CaPb3O2Po2 (Imma)

CaPb3O2Po2 was built from Sr2OPo (P4/nmm; itself a constructed crystal) by replacing Sr by Pb, then replacing 25% of the Pb by Ca in an ordered pattern.

How was it computed?
VASP relaxed the cell in HSE06, with PBE PAW potentials (O, Ca_sv, Pb_d, Po_d), a 520 eV cutoff, Gaussian smearing of 0.02 eV, 25% exact exchange screened at 0.2 1/Å, and energies, forces and stresses corrected to twice the k-points along each axis by r2SCAN's change. A copy was also relaxed with r2SCAN (VASP).

Computing times, on virtual CPUs of a shared Intel Xeon server
Method | k-points | One run
HSE06 (VASP) | 2×2×2 | 12 min on 16 CPUs
r2SCAN (VASP) | 4×4×4 | 4 min on 16 CPUs
One run is the wall time to compute the 16-atom cell from scratch, at fixed geometry with those k-points, plus any analysis of its bands, orbitals and charges, which differs between methods. Semilocal runs correct the energies, forces and stresses of HSE06 (VASP) for a coarse k-mesh, and a single run's time leaves them out.

Spin-orbit coupling is left out of the properties listed below, though the crystal holds Pb. Spin-orbit coupling splits the 6p bands of Po by 2 eV or more, so the gaps, masses and densities of states of a method without it are rough. The HSE06 k-mesh is coarse, which can put its gap about 0.1 eV off.

What does the calculation predict?
Method | Band gap (eV) | Formation energy (eV/atom) | Volume per atom (Å³) | Harmonic-mean electron mass (m_e)
HSE06 | 1.44 | −0.931 | 27.19 | n/a
r2SCAN | 1.24 | −1.057 | 27.30 | 0.278

In HSE06 the gap is indirect. PBEsol in the program VASP disagrees on the band gap, giving 0.86 eV.

What is known of its stability?
At 0 K, the machine-learned potential PET-MAD-S 1.6 finds it unstable, with imaginary vibration at the zone centre (down to 167i cm⁻¹). Its HSE06 energy of mixing from Pb2OPo and Ca2OPo in the P4/nmm structure is +76 meV/atom.

Where are the atoms?
The crystal is orthorhombic (Imma). Its primitive cell in POSCAR format:
CaPb3O2Po2
1.0
-4.7849 4.7849 0
-4.7961 -4.7961 0
4.7905 0.0056 9.4779
O Pb Ca Po
4 6 2 4
Direct
0.7924 0.7924 0.0848
0.2976 0.2976 0.0952
0.7076 0.2076 0.9152
0.2024 0.7024 0.9048
0.0041 0 0
0.4959 0.5 0
0.0041 0.5 0
0.4959 0 0
0.912 0.912 0.3241
0.588 0.088 0.6759
0.4126 0.4126 0.3251
0.0874 0.5874 0.6749
0.1016 0.1016 0.7032
0.5923 0.5923 0.6846
0.3984 0.8984 0.2968
0.9077 0.4077 0.3154